Relaxed structures: Sr(111) on N-ended Ti3AlN(001) (antiperovskite structure)

The metal film is strained to fit the substrate, and the learned potential PET-MAD placed it. DFT then relaxed the substrate's upper half and the film's two nearest planes, with the rest of the film rigid.

The strained film alone (36 Sr atoms), relaxed in r2SCAN+rVV10:
36
Lattice="-8.2094 8.2094 0 -4.1047 -12.3141 0 0 0 30.5418" pbc="T T F"
Sr -3.134 -7.876 14.43
Sr -5.95 -5.218 14.441
Sr -1.805 -3.769 14.439
Sr -8.679 -2.439 14.429
Sr -4.578 -1.1 14.395
Sr -0.374 0.219 14.363
Sr -7.221 1.724 14.449
Sr -5.829 5.711 14.446
Sr -3.065 2.941 14.493
Sr -11.157 -2.265 17.835
Sr -5.645 -7.726 17.904
Sr -8.39 -4.988 17.896
Sr -4.279 -3.656 17.868
Sr -7.018 -0.908 17.855
Sr -2.893 0.396 17.855
Sr -9.731 1.836 17.875
Sr -5.593 3.178 17.903
Sr -8.34 5.902 17.877
Sr -5.364 -10.303 21.382
Sr -8.101 -7.567 21.382
Sr -3.996 -6.199 21.382
Sr -10.837 -4.831 21.382
Sr -6.733 -3.462 21.382
Sr -2.628 -2.094 21.382
Sr -9.469 -0.726 21.382
Sr -5.364 0.642 21.382
Sr -8.101 3.379 21.382
Sr -3.54 -8.479 24.884
Sr -6.277 -5.743 24.884
Sr -2.172 -4.375 24.884
Sr -9.013 -3.006 24.884
Sr -4.908 -1.638 24.884
Sr -0.804 -0.27 24.884
Sr -7.645 1.098 24.884
Sr -3.54 2.467 24.884
Sr -6.277 5.203 24.884

The substrate's slab alone (16 Al, 16 N and 48 Ti atoms), relaxed in r2SCAN+rVV10:
80
Lattice="-8.2094 8.2094 0 -4.1047 -12.3141 0 0 0 30.5418" pbc="T T F"
Al -4.104 -8.209 5.521
Ti -6.157 -6.157 5.5
Ti -2.053 -6.157 5.5
Al -8.209 -4.104 5.521
Al -4.104 -4.104 5.521
Ti -10.262 -2.052 5.5
Ti -6.157 -2.052 5.5
Ti -2.053 -2.052 5.5
Al -8.209 0.001 5.521
Al -4.104 0.001 5.521
Al 0 0.001 5.521
Ti -6.157 2.053 5.5
Ti -2.052 2.053 5.5
Al -8.209 4.105 5.521
Al -4.104 4.105 5.521
Ti -6.157 6.157 5.5
Ti -4.105 -10.262 7.528
Ti -6.157 -8.209 7.528
Ti -8.209 -6.157 7.528
N -6.157 -6.157 7.528
Ti -4.105 -6.157 7.528
N -2.052 -6.157 7.528
Ti -10.262 -4.105 7.528
Ti -6.157 -4.105 7.528
Ti -2.052 -4.105 7.528
N -10.262 -2.052 7.528
Ti -8.209 -2.052 7.528
N -6.157 -2.052 7.528
Ti -4.105 -2.052 7.528
N -2.052 -2.052 7.528
Ti -10.262 0 7.528
Ti -6.157 0 7.528
Ti -2.052 0 7.528
Ti -8.209 2.052 7.528
N -6.157 2.052 7.528
Ti -4.105 2.052 7.528
N -2.052 2.052 7.528
Ti -6.157 4.105 7.528
Ti -8.209 6.157 7.528
N -6.157 6.157 7.528
Al -4.105 -8.21 9.595
Ti -6.157 -6.157 9.571
Ti -2.053 -6.157 9.571
Al -8.21 -4.105 9.595
Al -4.105 -4.105 9.595
Ti -10.262 -2.052 9.571
Ti -6.157 -2.052 9.571
Ti -2.053 -2.052 9.571
Al -8.21 0 9.595
Al -4.105 0 9.595
Al 0 0 9.595
Ti -6.157 2.052 9.571
Ti -2.053 2.052 9.571
Al -8.21 4.105 9.595
Al -4.105 4.105 9.595
Ti -6.157 6.157 9.571
Ti -4.105 -10.262 11.459
Ti -6.157 -8.21 11.459
Ti -8.21 -6.157 11.459
Ti -4.105 -6.157 11.459
Ti -10.262 -4.105 11.459
Ti -6.158 -4.105 11.459
Ti -2.053 -4.105 11.459
Ti -8.21 -2.053 11.459
Ti -4.105 -2.053 11.459
Ti -10.262 0 11.459
Ti -6.157 0 11.459
Ti -2.053 0 11.459
Ti -8.21 2.052 11.459
Ti -4.105 2.052 11.459
Ti -6.158 4.104 11.459
Ti -8.21 6.157 11.459
N -6.157 -6.157 11.778
N -2.053 -6.157 11.778
N -10.262 -2.053 11.778
N -6.157 -2.053 11.778
N -2.053 -2.053 11.778
N -6.157 2.052 11.778
N -2.053 2.052 11.778
N -6.157 6.157 11.778

The strained film alone (36 Sr atoms), relaxed in r2SCAN+rVV10:
36
Lattice="-8.2094 8.2094 0 -4.1047 -12.3141 0 0 0 30.5418" pbc="T T F"
Sr -4.044 -11.855 14.045
Sr -6.781 -9.119 14.045
Sr -2.676 -7.75 14.045
Sr -9.517 -6.382 14.045
Sr -5.413 -5.014 14.045
Sr -1.308 -3.646 14.045
Sr -8.149 -2.277 14.045
Sr -4.044 -0.909 14.045
Sr -6.781 1.827 14.045
Sr -5.183 -7.525 17.458
Sr -7.919 -4.788 17.458
Sr -3.814 -3.42 17.458
Sr -10.656 -2.052 17.458
Sr -6.551 -0.684 17.458
Sr -2.446 0.685 17.458
Sr -9.287 2.053 17.458
Sr -5.183 3.421 17.458
Sr -7.919 6.157 17.458
Sr -4.95 -10.036 20.96
Sr -7.687 -7.3 20.96
Sr -3.582 -5.932 20.96
Sr -10.423 -4.563 20.96
Sr -6.318 -3.195 20.96
Sr -2.214 -1.827 20.96
Sr -9.055 -0.459 20.96
Sr -4.95 0.91 20.96
Sr -7.687 3.646 20.96
Sr -3.126 -8.212 24.462
Sr -5.862 -5.476 24.462
Sr -1.758 -4.107 24.462
Sr -8.599 -2.739 24.462
Sr -4.494 -1.371 24.462
Sr -0.389 -0.003 24.462
Sr -7.23 1.366 24.462
Sr -3.126 2.734 24.462
Sr -5.862 5.47 24.462
